Relaxed structures: F-43m AlSb(111)B on P63/mmc Al5C3N(0001)

4 cells of AlSb(111)B on 7 of Al5C3N(0001), with [10-1] along [5-4-10]; the film is strained by +0.8% and +0.8% in the plane and −0.4% along its normal. The learned potential PET-MAD placed the film on the substrate, for up to three pairs of terminations. DFT then relaxed up to 6 Å on each side of the interface, with the rest of the substrate held and the rest of the film rigid, and the same atoms of each slab alone.

The interface (98 Al, 42 C, 14 N and 28 Sb atoms), relaxed in r2SCAN+rVV10:
182
Lattice="-1.6611 8.6315 0 -6.6445 -5.7543 0 0 0 57.6" pbc="T T F"
N -4.981 -2.881 7.137
N -6.642 -0.003 7.137
N -3.32 -0.003 7.137
N -8.303 2.874 7.137
N -4.981 2.874 7.137
N -1.659 2.874 7.137
N -3.32 5.751 7.137
Al -6.643 -1.921 7.277
Al -3.321 -1.921 7.277
Al -4.982 0.956 7.277
Al -1.66 0.956 7.277
Al -6.643 3.833 7.277
Al -3.321 3.833 7.277
Al -1.66 6.71 7.277
Al -4.982 -2.881 9.168
Al -6.643 -0.004 9.168
Al -3.321 -0.004 9.168
Al -4.982 2.873 9.168
Al -1.66 2.873 9.168
Al -3.321 5.75 9.168
Al -1.66 8.628 9.168
C -6.642 -1.922 9.488
C -3.32 -1.922 9.488
C -4.981 0.955 9.488
C -1.659 0.955 9.488
C -6.642 3.833 9.488
C -3.32 3.833 9.488
C -1.659 6.71 9.488
Al -6.644 -1.918 11.4
Al -3.322 -1.918 11.4
Al -4.983 0.959 11.4
Al -1.661 0.959 11.4
Al -6.644 3.836 11.4
Al -3.322 3.836 11.4
Al -1.661 6.714 11.4
C -4.983 -2.877 12.39
C -6.644 0 12.39
C -3.322 0 12.39
C 0 0 12.39
C -4.983 2.877 12.39
C -1.661 2.877 12.39
C -3.322 5.754 12.39
Al -6.644 -3.836 13.381
Al -4.983 -0.959 13.381
Al -1.661 -0.959 13.381
Al -6.644 1.918 13.381
Al -3.322 1.918 13.381
Al -4.983 4.795 13.381
Al -1.661 4.795 13.381
C -6.644 -3.836 15.297
C -4.983 -0.959 15.297
C -1.661 -0.959 15.297
C -6.644 1.918 15.297
C -3.322 1.918 15.297
C -4.983 4.795 15.297
C -1.661 4.795 15.297
Al -4.983 -2.877 15.589
Al -6.644 0 15.589
Al -3.322 0 15.589
Al 0 0 15.589
Al -4.983 2.877 15.589
Al -1.661 2.877 15.589
Al -3.322 5.754 15.589
Al -6.644 -3.836 17.579
N -4.983 -2.877 17.579
Al -4.983 -0.959 17.579
Al -1.661 -0.959 17.579
N -6.644 0 17.579
N -3.322 0 17.579
N 0 0 17.579
Al -6.644 1.918 17.579
Al -3.322 1.918 17.579
N -4.983 2.877 17.579
N -1.661 2.877 17.579
Al -4.983 4.795 17.579
Al -1.661 4.795 17.579
N -3.322 5.754 17.579
Al -4.983 -2.877 19.569
Al -6.644 0 19.569
Al -3.322 0 19.569
Al 0 0 19.569
Al -4.983 2.877 19.569
Al -1.661 2.877 19.569
Al -3.322 5.754 19.569
C -6.644 -3.836 19.861
C -4.983 -0.959 19.861
C -1.661 -0.959 19.861
C -6.644 1.918 19.861
C -3.322 1.918 19.861
C -4.983 4.795 19.861
C -1.661 4.795 19.861
Al -6.644 -3.836 21.795
Al -5.003 -0.932 21.787
Al -1.628 -0.942 21.762
Al -6.612 1.921 21.787
Al -3.336 1.888 21.787
Al -5.015 4.816 21.762
Al -1.663 4.758 21.762
C -3.322 5.755 22.68
C -4.985 -2.871 22.812
C -6.625 -0.034 22.766
C -3.302 0.035 22.766
C -8.3 2.876 22.813
C -5.023 2.877 22.766
C -1.665 2.873 22.813
Al -3.248 -1.841 23.686
Al -3.426 3.862 23.686
Al -1.632 6.611 23.686
Al -6.641 -1.891 23.809
Al -1.686 0.948 23.809
Al -6.622 3.82 23.81
Al -4.983 0.958 23.914
C -3.2 -1.801 25.572
C -3.485 3.883 25.572
C -1.621 6.55 25.572
Al -4.773 -2.757 25.769
C -6.64 -2.024 25.822
C -4.984 0.958 25.834
C -1.571 1.017 25.823
Al -1.869 3 25.767
C -6.739 3.886 25.823
Al -1.664 8.39 25.769
Al -3.323 5.754 25.904
Al -6.64 -0.014 26.339
Al -3.313 0.012 26.34
Al -4.998 2.878 26.339
Al -6.645 -3.835 26.888
Sb -3.255 -0.836 29.03
Sb -7.394 0.371 29.028
Sb -4.289 3.336 29.027
Sb -6.649 -3.825 29.457
Al -3.316 5.747 29.875
Al -5.686 -1.367 30.079
Al -2.604 1.511 30.083
Al -6.657 2.751 30.078
Sb -3.316 5.765 32.605
Sb -5.79 -1.423 32.733
Sb -2.497 1.465 32.734
Sb -6.646 2.872 32.731
Al -4.146 -3.343 33.571
Al -0.824 -0.466 33.571
Al -4.977 0.973 33.571
Al -1.655 3.85 33.571
Sb -4.146 -3.344 36.244
Sb -0.824 -0.466 36.244
Sb -4.977 0.972 36.244
Sb -1.655 3.849 36.244
Al -6.638 -3.823 37.116
Al -3.316 -0.945 37.116
Al -7.469 0.493 37.116
Al -4.146 3.37 37.116
Sb -6.638 -3.823 39.788
Sb -3.316 -0.946 39.788
Sb -7.469 0.493 39.788
Sb -4.146 3.37 39.788
Al -5.807 -1.425 40.66
Al -2.485 1.452 40.66
Al -6.638 2.891 40.66
Al -3.316 5.768 40.66
Sb -5.807 -1.425 43.333
Sb -2.485 1.452 43.333
Sb -6.638 2.89 43.333
Sb -3.316 5.768 43.333
Al -4.146 -3.343 44.205
Al -0.824 -0.466 44.205
Al -4.977 0.973 44.205
Al -1.655 3.85 44.205
Sb -4.155 -3.348 46.863
Sb -0.81 -0.453 46.863
Sb -4.992 0.995 46.862
Sb -1.659 3.859 46.882
Al -3.32 -0.934 47.657
Al -6.643 -3.811 47.806
Al -7.473 0.5 47.806
Al -4.149 3.38 47.806
Sb -3.315 -0.943 50.368
Sb -6.451 -4.032 50.493
Al -5.989 -1.459 50.456
Sb -7.368 0.765 50.492
Al -2.425 1.631 50.459
Sb -4.423 3.324 50.494
Al -3.188 5.635 50.451

The strained slab of F-43m AlSb(111)B alone (28 Al and 28 Sb atoms), relaxed in r2SCAN+rVV10:
56
Lattice="-1.6611 8.6315 0 -6.6445 -5.7543 0 0 0 35.84" pbc="T T F"
Al -0.829 -0.487 6.629
Sb -4.152 3.359 7.457
Sb -6.686 -3.959 7.807
Sb -3.204 -0.935 7.799
Sb -7.549 0.567 7.798
Al -5.811 -1.442 8.345
Al -2.608 1.571 8.716
Al -6.47 2.907 8.717
Al -3.376 5.592 8.718
Sb -5.81 -1.444 11.124
Sb -2.492 1.442 11.355
Sb -6.633 2.876 11.356
Sb -3.32 5.745 11.358
Al -4.147 -3.358 12.163
Al -0.825 -0.481 12.163
Al -4.978 0.958 12.163
Al -1.656 3.835 12.163
Sb -4.147 -3.359 14.836
Sb -0.825 -0.482 14.836
Sb -4.978 0.957 14.836
Sb -1.656 3.834 14.836
Al -6.639 -3.838 15.708
Al -3.317 -0.961 15.708
Al -7.47 0.478 15.708
Al -4.147 3.355 15.708
Sb -6.639 -3.838 18.38
Sb -3.317 -0.961 18.38
Sb -7.47 0.477 18.38
Sb -4.147 3.354 18.38
Al -5.808 -1.44 19.252
Al -2.486 1.437 19.252
Al -6.639 2.876 19.252
Al -3.317 5.753 19.252
Sb -5.808 -1.441 21.925
Sb -2.486 1.436 21.925
Sb -6.639 2.875 21.925
Sb -3.317 5.752 21.925
Al -4.147 -3.358 22.797
Al -0.825 -0.481 22.797
Al -4.978 0.958 22.797
Al -1.656 3.835 22.797
Sb -4.156 -3.363 25.455
Sb -0.811 -0.468 25.455
Sb -4.993 0.979 25.454
Sb -1.66 3.843 25.474
Al -3.321 -0.949 26.249
Al -6.644 -3.826 26.398
Al -7.474 0.485 26.398
Al -4.15 3.365 26.398
Al -5.99 -1.474 29.048
Sb -3.316 -0.958 28.96
Al -3.189 5.619 29.043
Sb -6.452 -4.047 29.085
Sb -7.369 0.749 29.084
Al -2.426 1.616 29.051
Sb -4.425 3.309 29.086

The interface (98 Al, 42 C, 14 N and 28 Sb atoms), relaxed in r2SCAN+rVV10:
182
Lattice="-1.6611 8.6315 0 -6.6445 -5.7543 0 0 0 57.6" pbc="T T F"
Al -4.984 -2.878 6.978
Al -6.645 -0.001 6.978
Al -3.323 -0.001 6.978
Al -0.001 -0.001 6.978
Al -4.984 2.876 6.978
Al -1.662 2.876 6.978
Al -3.323 5.753 6.978
C -6.645 -3.837 7.221
C -4.984 -0.96 7.221
C -1.662 -0.96 7.221
C -6.645 1.917 7.221
C -3.323 1.917 7.221
C -4.984 4.794 7.221
C -1.662 4.794 7.221
Al -6.641 -3.839 9.163
Al -4.98 -0.961 9.163
Al -1.658 -0.961 9.163
Al -6.641 1.916 9.163
Al -3.319 1.916 9.163
Al -4.98 4.793 9.163
Al -1.658 4.793 9.163
C -4.983 -2.879 10.17
C -6.644 -0.002 10.17
C -3.321 -0.002 10.17
C -4.983 2.875 10.17
C -1.66 2.875 10.17
C -3.321 5.753 10.17
C -1.66 8.63 10.17
Al -6.644 -1.919 11.155
Al -3.322 -1.919 11.155
Al -4.983 0.958 11.155
Al -1.661 0.958 11.155
Al -6.644 3.835 11.155
Al -3.322 3.835 11.155
Al -1.661 6.712 11.155
C -6.644 -1.918 13.068
C -3.322 -1.918 13.068
C -4.983 0.959 13.068
C -1.661 0.959 13.068
C -6.644 3.836 13.068
C -3.322 3.836 13.068
C -1.661 6.713 13.068
Al -4.983 -2.877 13.36
Al -6.644 0 13.36
Al -3.322 0 13.36
Al 0 0 13.36
Al -4.983 2.877 13.36
Al -1.661 2.877 13.36
Al -3.322 5.754 13.36
N -4.983 -2.877 15.351
Al -6.644 -1.918 15.351
Al -3.322 -1.918 15.351
N -6.644 0 15.351
N -3.322 0 15.351
N 0 0 15.351
Al -4.983 0.959 15.351
Al -1.661 0.959 15.351
N -4.983 2.877 15.351
N -1.661 2.877 15.351
Al -6.644 3.836 15.351
Al -3.322 3.836 15.351
N -3.322 5.754 15.351
Al -1.661 6.713 15.351
Al -4.983 -2.877 17.341
Al -6.644 0 17.341
Al -3.322 0 17.341
Al 0 0 17.341
Al -4.983 2.877 17.341
Al -1.661 2.877 17.341
Al -3.322 5.754 17.341
C -6.644 -1.918 17.633
C -3.322 -1.918 17.633
C -4.983 0.959 17.633
C -1.661 0.959 17.633
C -6.644 3.836 17.633
C -3.322 3.836 17.633
C -1.661 6.713 17.633
Al -6.644 -1.918 19.548
Al -3.322 -1.918 19.548
Al -4.983 0.959 19.548
Al -1.661 0.959 19.548
Al -6.644 3.836 19.548
Al -3.322 3.836 19.548
Al -1.661 6.713 19.548
C -4.983 -2.877 20.54
C -6.644 0 20.54
C -3.322 0 20.54
C 0 0 20.54
C -4.983 2.877 20.54
C -1.661 2.877 20.54
C -3.322 5.754 20.54
Al -6.658 -3.829 21.542
Al -6.644 1.903 21.542
Al -4.97 4.803 21.542
Al -1.661 4.795 21.476
Al -5.008 -0.955 21.553
Al -1.652 -0.982 21.553
Al -3.307 1.938 21.553
C -1.661 4.795 23.328
C -6.658 -3.828 23.454
C -1.666 -0.973 23.495
C -4.992 -0.948 23.495
C -6.644 1.901 23.453
C -3.307 1.92 23.494
C -4.969 4.803 23.454
Al -3.322 0 23.698
Al -4.982 -2.896 23.758
Al -6.726 -0.025 23.809
Al -8.29 2.887 23.758
Al -4.999 2.885 23.758
Al -1.641 2.96 23.809
Al -3.26 5.695 23.81
Al -5.053 -1.001 25.62
Al -1.589 -1 25.62
Al -3.323 1.999 25.62
Al -6.652 -3.847 25.666
Al -6.63 1.916 25.666
Al -4.988 4.808 25.666
N -4.999 -2.894 25.765
N -6.661 -0.003 25.811
N -8.283 2.871 25.764
N -4.989 2.899 25.764
N -1.654 2.892 25.811
N -3.31 5.74 25.812
N -3.321 0 25.982
Al -1.66 4.794 26.249
Al -3.32 -0.002 27.876
Sb -1.66 4.786 29.026
Sb -4.104 -2.243 29.287
Sb -0.974 0.436 29.276
Sb -4.88 1.805 29.275
Al -6.688 -2.825 30.037
Al -7.498 1.357 30.038
Al -4.08 4.332 30.037
Al -3.315 0.014 30.608
Sb -6.633 -2.871 32.756
Sb -7.463 1.456 32.757
Sb -4.15 4.328 32.757
Sb -3.313 0.014 33.148
Al -5.804 -0.465 33.714
Al -2.482 2.412 33.714
Al -6.635 3.851 33.714
Al -3.313 6.728 33.714
Sb -5.804 -0.465 36.386
Sb -2.482 2.412 36.386
Sb -6.635 3.85 36.386
Sb -3.313 6.727 36.386
Al -4.143 -2.383 37.258
Al -0.821 0.494 37.258
Al -4.974 1.933 37.258
Al -1.652 4.81 37.258
Sb -4.143 -2.384 39.931
Sb -0.821 0.494 39.931
Sb -4.974 1.932 39.931
Sb -1.652 4.809 39.931
Al -6.635 -2.862 40.803
Al -3.313 0.015 40.803
Al -7.466 1.453 40.803
Al -4.143 4.33 40.803
Sb -6.635 -2.863 43.475
Sb -3.313 0.014 43.475
Sb -7.466 1.453 43.475
Sb -4.143 4.33 43.475
Al -5.804 -0.465 44.347
Al -2.482 2.412 44.347
Al -6.635 3.851 44.347
Al -3.313 6.728 44.347
Sb -5.791 -0.452 47.005
Sb -2.491 2.408 47.006
Sb -6.64 3.86 47.024
Sb -3.328 6.75 47.004
Al -1.656 4.821 47.799
Al -4.148 -2.376 47.948
Al -0.824 0.504 47.948
Al -4.979 1.945 47.948
Sb -1.651 4.813 50.51
Al -6.507 -2.996 50.594
Sb -4.043 -2.112 50.635
Sb -1.098 0.448 50.636
Al -7.405 1.632 50.601
Sb -4.787 1.723 50.635
Al -4.324 4.296 50.598

The interface (98 Al, 42 C, 14 N and 28 Sb atoms), relaxed in r2SCAN+rVV10:
182
Lattice="-1.6611 8.6315 0 -6.6445 -5.7543 0 0 0 60.48" pbc="T T F"
N -4.981 -2.881 6.992
N -6.642 -0.003 6.992
N -3.32 -0.003 6.992
N -8.303 2.874 6.992
N -4.981 2.874 6.992
N -1.659 2.874 6.992
N -3.32 5.751 6.992
Al -6.643 -1.921 7.132
Al -3.321 -1.921 7.132
Al -4.982 0.956 7.132
Al -1.66 0.956 7.132
Al -6.643 3.833 7.132
Al -3.321 3.833 7.132
Al -1.66 6.71 7.132
Al -4.982 -2.881 9.023
Al -6.643 -0.004 9.023
Al -3.321 -0.004 9.023
Al -4.982 2.873 9.023
Al -1.66 2.873 9.023
Al -3.321 5.75 9.023
Al -1.66 8.628 9.023
C -6.642 -1.922 9.343
C -3.32 -1.922 9.343
C -4.981 0.955 9.343
C -1.659 0.955 9.343
C -6.642 3.833 9.343
C -3.32 3.833 9.343
C -1.659 6.71 9.343
Al -6.644 -1.918 11.254
Al -3.322 -1.918 11.254
Al -4.983 0.959 11.254
Al -1.661 0.959 11.254
Al -6.644 3.836 11.254
Al -3.322 3.836 11.254
Al -1.661 6.714 11.254
C -4.983 -2.877 12.245
C -6.644 0 12.245
C -3.322 0 12.245
C 0 0 12.245
C -4.983 2.877 12.245
C -1.661 2.877 12.245
C -3.322 5.754 12.245
Al -6.644 -3.836 13.236
Al -4.983 -0.959 13.236
Al -1.661 -0.959 13.236
Al -6.644 1.918 13.236
Al -3.322 1.918 13.236
Al -4.983 4.795 13.236
Al -1.661 4.795 13.236
C -6.644 -3.836 15.152
C -4.983 -0.959 15.152
C -1.661 -0.959 15.152
C -6.644 1.918 15.152
C -3.322 1.918 15.152
C -4.983 4.795 15.152
C -1.661 4.795 15.152
Al -4.983 -2.877 15.444
Al -6.644 0 15.444
Al -3.322 0 15.444
Al 0 0 15.444
Al -4.983 2.877 15.444
Al -1.661 2.877 15.444
Al -3.322 5.754 15.444
Al -6.644 -3.836 17.434
N -4.983 -2.877 17.434
Al -4.983 -0.959 17.434
Al -1.661 -0.959 17.434
N -6.644 0 17.434
N -3.322 0 17.434
N 0 0 17.434
Al -6.644 1.918 17.434
Al -3.322 1.918 17.434
N -4.983 2.877 17.434
N -1.661 2.877 17.434
Al -4.983 4.795 17.434
Al -1.661 4.795 17.434
N -3.322 5.754 17.434
Al -4.983 -2.877 19.424
Al -6.644 0 19.424
Al -3.322 0 19.424
Al 0 0 19.424
Al -4.983 2.877 19.424
Al -1.661 2.877 19.424
Al -3.322 5.754 19.424
C -6.644 -3.836 19.716
C -4.983 -0.959 19.716
C -1.661 -0.959 19.716
C -6.644 1.918 19.716
C -3.322 1.918 19.716
C -4.983 4.795 19.716
C -1.661 4.795 19.716
Al -6.65 -3.839 21.633
Al -4.987 -0.952 21.634
Al -1.656 -0.952 21.633
Al -6.644 1.911 21.633
Al -3.324 1.919 21.629
Al -4.98 4.796 21.634
Al -1.671 4.8 21.633
C -4.986 -2.875 22.614
C -6.648 0.007 22.628
C -3.328 0.008 22.62
C -0.006 -0.001 22.628
C -4.981 2.881 22.62
C -1.666 2.874 22.62
C -3.319 5.757 22.626
Al -6.657 -1.921 23.611
Al -3.322 -1.906 23.611
Al -4.971 0.982 23.639
Al -1.687 0.964 23.639
Al -6.641 3.831 23.611
Al -3.315 3.817 23.638
Al -1.662 6.715 23.629
C -6.639 -1.91 25.541
C -3.321 -1.931 25.539
C -6.661 3.839 25.541
C -1.689 0.942 25.579
C -4.988 0.992 25.578
C -3.297 3.827 25.575
C -1.662 6.714 25.583
Al -4.977 -2.886 25.8
Al -6.628 -0.007 25.827
Al -0.003 -0.003 25.825
Al -3.318 5.736 25.823
Al -3.344 -0.034 25.952
Al -4.981 2.903 25.955
Al -1.625 2.855 25.956
Sb -4.074 -0.364 28.878
Sb -1.007 2.414 28.883
Sb -4.957 3.67 28.884
Al -5.604 -4.486 30.092
Al -3.32 -2.604 30.086
Al -6.097 -1.563 30.09
Al -3.344 1.913 30.094
Sb -6.663 -0.947 32.628
Sb -7.533 3.346 32.627
Sb -4.177 6.202 32.629
Sb -3.354 1.911 32.727
Al -5.018 -2.888 33.519
Al -1.708 -0.022 33.508
Al -5.852 1.45 33.509
Al -2.504 4.307 33.507
Sb -5.011 -2.872 36.19
Sb -1.688 0.005 36.19
Sb -5.841 1.443 36.19
Sb -2.519 4.321 36.19
Al -4.18 -0.474 37.062
Al -0.858 2.403 37.062
Al -5.011 3.842 37.062
Al -1.688 6.719 37.062
Sb -4.18 -0.475 39.734
Sb -0.858 2.402 39.734
Sb -5.011 3.841 39.734
Sb -1.688 6.718 39.734
Al -6.672 -0.954 40.606
Al -3.35 1.924 40.606
Al -7.502 3.362 40.606
Al -4.18 6.239 40.606
Sb -6.672 -0.954 43.279
Sb -3.35 1.923 43.279
Sb -7.502 3.362 43.279
Sb -4.18 6.239 43.279
Al -5.011 -2.872 44.151
Al -1.688 0.005 44.151
Al -5.841 1.444 44.151
Al -2.519 4.321 44.151
Sb -5.011 -2.872 46.823
Sb -1.688 0.005 46.823
Sb -5.841 1.443 46.823
Sb -2.519 4.321 46.823
Al -0.855 2.397 47.437
Al -5.011 3.829 47.687
Al -1.678 6.717 47.686
Al -4.201 -0.449 47.87
Sb -0.792 2.331 50.016
Sb -4.876 3.816 50.409
Sb -1.679 6.58 50.407
Al -7.444 3.292 50.531
Al -2.632 -2.258 50.732
Sb -4.344 -0.276 50.737
Al -6.94 -1.302 51.52
Al -2.959 2.162 51.534
Sb -1.769 3.486 53.53

The strained slab of F-43m AlSb(111)B alone (28 Al and 28 Sb atoms), relaxed in r2SCAN+rVV10:
56
Lattice="-1.6611 8.6315 0 -6.6445 -5.7543 0 0 0 38.4" pbc="T T F"
Sb -4.173 -0.396 6.874
Sb -0.966 2.372 6.876
Sb -4.982 3.762 6.877
Al -5.637 -4.62 8.081
Al -3.22 -2.533 8.077
Al -6.243 -1.486 8.077
Al -3.371 1.918 8.058
Sb -6.712 -0.939 10.652
Sb -3.369 1.914 10.706
Sb -7.533 3.319 10.652
Sb -4.167 6.235 10.651
Al -5.029 -2.882 11.515
Al -1.719 0.008 11.534
Al -5.843 1.437 11.535
Al -2.542 4.297 11.534
Sb -5.023 -2.887 14.208
Sb -1.701 -0.009 14.208
Sb -5.853 1.429 14.208
Sb -2.531 4.306 14.208
Al -4.192 -0.488 15.079
Al -0.87 2.389 15.079
Al -5.023 3.827 15.079
Al -1.701 6.705 15.079
Sb -4.192 -0.489 17.752
Sb -0.87 2.388 17.752
Sb -5.023 3.827 17.752
Sb -1.701 6.704 17.752
Al -6.684 -0.968 18.624
Al -3.362 1.909 18.624
Al -7.515 3.348 18.624
Al -4.192 6.225 18.624
Sb -6.684 -0.968 21.297
Sb -3.362 1.909 21.297
Sb -7.515 3.347 21.297
Sb -4.192 6.224 21.297
Al -5.023 -2.886 22.169
Al -1.701 -0.009 22.169
Al -5.853 1.43 22.169
Al -2.531 4.307 22.169
Sb -5.023 -2.887 24.841
Sb -1.701 -0.009 24.841
Sb -5.853 1.429 24.841
Sb -2.531 4.306 24.841
Al -0.867 2.383 25.454
Al -5.024 3.815 25.705
Al -1.69 6.703 25.704
Al -4.213 -0.464 25.887
Sb -0.805 2.317 28.034
Sb -4.888 3.801 28.426
Sb -1.691 6.565 28.425
Al -7.456 3.278 28.549
Al -2.644 -2.272 28.75
Sb -4.357 -0.29 28.755
Al -6.952 -1.316 29.538
Al -2.971 2.148 29.552
Sb -1.782 3.472 31.548
